Relaxed structures: Ta2Rh2In

In Ta2Rh2In, every Ta atom was replaced by V or Nb. Each began in the structure of Ta2Rh2In, and the atoms and the lattice relaxed within its symmetry.

Ta2Rh2In (I4/mmm), relaxed in PBEsol (VASP):
{"group": "I4/mmm", "cell": {"a": 3.134, "c": 16.918}, "sites": [["In", "2a", 0, 0, 0], ["Rh", "4e", 0, 0, 0.3903], ["Ta", "4e", 0, 0, 0.1966]]}

Ta2Rh2In (I4/mmm), relaxed in LDA (our DFT code):
{"group": "I4/mmm", "cell": {"a": 3.134, "c": 16.476}, "sites": [["In", "2a", 0, 0, 0], ["Rh", "4e", 0, 0, 0.3906], ["Ta", "4e", 0, 0, 0.1965]]}

Ta2Rh2In (I4/mmm), relaxed in r2SCAN+D3(BJ)-ATM (our DFT code):
{"group": "I4/mmm", "cell": {"a": 3.123, "c": 17.171}, "sites": [["In", "2a", 0, 0, 0], ["Rh", "4e", 0, 0, 0.3907], ["Ta", "4e", 0, 0, 0.1963]]}

Ta2Rh2In (I4/mmm), relaxed in HSE06 (our DFT code):
{"group": "I4/mmm", "cell": {"a": 3.097, "c": 17.52}, "sites": [["In", "2a", 0, 0, 0], ["Rh", "4e", 0, 0, 0.3903], ["Ta", "4e", 0, 0, 0.196]]}

Ta2Rh2In (I4/mmm), relaxed in HSE12s (our DFT code):
{"group": "I4/mmm", "cell": {"a": 3.094, "c": 17.471}, "sites": [["In", "2a", 0, 0, 0], ["Rh", "4e", 0, 0, 0.3905], ["Ta", "4e", 0, 0, 0.1957]]}

V2Rh2In (I4/mmm), relaxed in PBEsol (VASP):
{"group": "I4/mmm", "cell": {"a": 2.946, "c": 16.732}, "sites": [["In", "2a", 0, 0, 0], ["Rh", "4e", 0, 0, 0.3809], ["V", "4e", 0, 0, 0.205]]}

V2Rh2In (I4/mmm), relaxed in LDA (our DFT code):
{"group": "I4/mmm", "cell": {"a": 2.922, "c": 16.548}, "sites": [["In", "2a", 0, 0, 0], ["Rh", "4e", 0, 0, 0.3809], ["V", "4e", 0, 0, 0.2053]]}

V2Rh2In (I4/mmm), relaxed in r2SCAN+D3(BJ)-ATM (our DFT code):
{"group": "I4/mmm", "cell": {"a": 2.953, "c": 16.796}, "sites": [["In", "2a", 0, 0, 0], ["Rh", "4e", 0, 0, 0.3811], ["V", "4e", 0, 0, 0.2044]]}

V2Rh2In (I4/mmm), relaxed in HSE06 (our DFT code):
{"group": "I4/mmm", "cell": {"a": 2.935, "c": 16.949}, "sites": [["In", "2a", 0, 0, 0], ["Rh", "4e", 0, 0, 0.3803], ["V", "4e", 0, 0, 0.2038]]}

V2Rh2In (I4/mmm), relaxed in HSE12s (our DFT code):
{"group": "I4/mmm", "cell": {"a": 2.93, "c": 16.888}, "sites": [["In", "2a", 0, 0, 0], ["Rh", "4e", 0, 0, 0.3802], ["V", "4e", 0, 0, 0.2034]]}

Nb2Rh2In (I4/mmm), relaxed in PBEsol (VASP):
{"group": "I4/mmm", "cell": {"a": 3.209, "c": 16.043}, "sites": [["In", "2a", 0, 0, 0], ["Nb", "4e", 0, 0, 0.1963], ["Rh", "4e", 0, 0, 0.3904]]}

Nb2Rh2In (I4/mmm), relaxed in LDA (our DFT code):
{"group": "I4/mmm", "cell": {"a": 3.2, "c": 15.724}, "sites": [["In", "2a", 0, 0, 0], ["Nb", "4e", 0, 0, 0.196], ["Rh", "4e", 0, 0, 0.3922]]}

Nb2Rh2In (I4/mmm), relaxed in r2SCAN+D3(BJ)-ATM (our DFT code):
{"group": "I4/mmm", "cell": {"a": 3.236, "c": 15.886}, "sites": [["In", "2a", 0, 0, 0], ["Nb", "4e", 0, 0, 0.1955], ["Rh", "4e", 0, 0, 0.3941]]}

Nb2Rh2In (I4/mmm), relaxed in HSE06 (our DFT code) (doubtful: it relaxed to a cell whose proportions differ from the given one's by over 8%):
{"group": "I4/mmm", "cell": {"a": 3.126, "c": 17.218}, "sites": [["In", "2a", 0, 0, 0], ["Nb", "4e", 0, 0, 0.1962], ["Rh", "4e", 0, 0, 0.3885]]}

Nb2Rh2In (I4/mmm), relaxed in HSE12s (our DFT code) (doubtful: it relaxed to a cell whose proportions differ from the given one's by over 8%):
{"group": "I4/mmm", "cell": {"a": 3.119, "c": 17.207}, "sites": [["In", "2a", 0, 0, 0], ["Nb", "4e", 0, 0, 0.1958], ["Rh", "4e", 0, 0, 0.3887]]}

V2Rh2In (I4/mmm), held on the lattice of Ta2Rh2In, relaxed in r2SCAN (our DFT code):
{"group": "I4/mmm", "cell": {"a": 3.132, "c": 17.209}, "sites": [["In", "2a", 0, 0, 0], ["Rh", "4e", 0, 0, 0.3752], ["V", "4e", 0, 0, 0.2037]]}

V2Rh2In (I4/mmm), held on the lattice of Ta2Rh2In, relaxed in PBEsol (VASP):
{"group": "I4/mmm", "cell": {"a": 3.134, "c": 16.919}, "sites": [["In", "2a", 0, 0, 0], ["Rh", "4e", 0, 0, 0.3757], ["V", "4e", 0, 0, 0.2041]]}

V2Rh2In (I4/mmm), held on the lattice of Ta2Rh2In, relaxed in LDA (our DFT code):
{"group": "I4/mmm", "cell": {"a": 3.134, "c": 16.482}, "sites": [["In", "2a", 0, 0, 0], ["Rh", "4e", 0, 0, 0.376], ["V", "4e", 0, 0, 0.2036]]}

V2Rh2In (I4/mmm), held on the lattice of Ta2Rh2In, relaxed in r2SCAN+D3(BJ)-ATM (our DFT code):
{"group": "I4/mmm", "cell": {"a": 3.123, "c": 17.171}, "sites": [["In", "2a", 0, 0, 0], ["Rh", "4e", 0, 0, 0.3755], ["V", "4e", 0, 0, 0.2038]]}

V2Rh2In (I4/mmm), held on the lattice of Ta2Rh2In, relaxed in HSE06 (our DFT code):
{"group": "I4/mmm", "cell": {"a": 3.098, "c": 17.51}, "sites": [["In", "2a", 0, 0, 0], ["Rh", "4e", 0, 0, 0.3745], ["V", "4e", 0, 0, 0.2037]]}

V2Rh2In (I4/mmm), held on the lattice of Ta2Rh2In, relaxed in HSE12s (our DFT code):
{"group": "I4/mmm", "cell": {"a": 3.094, "c": 17.473}, "sites": [["In", "2a", 0, 0, 0], ["Rh", "4e", 0, 0, 0.374], ["V", "4e", 0, 0, 0.2032]]}
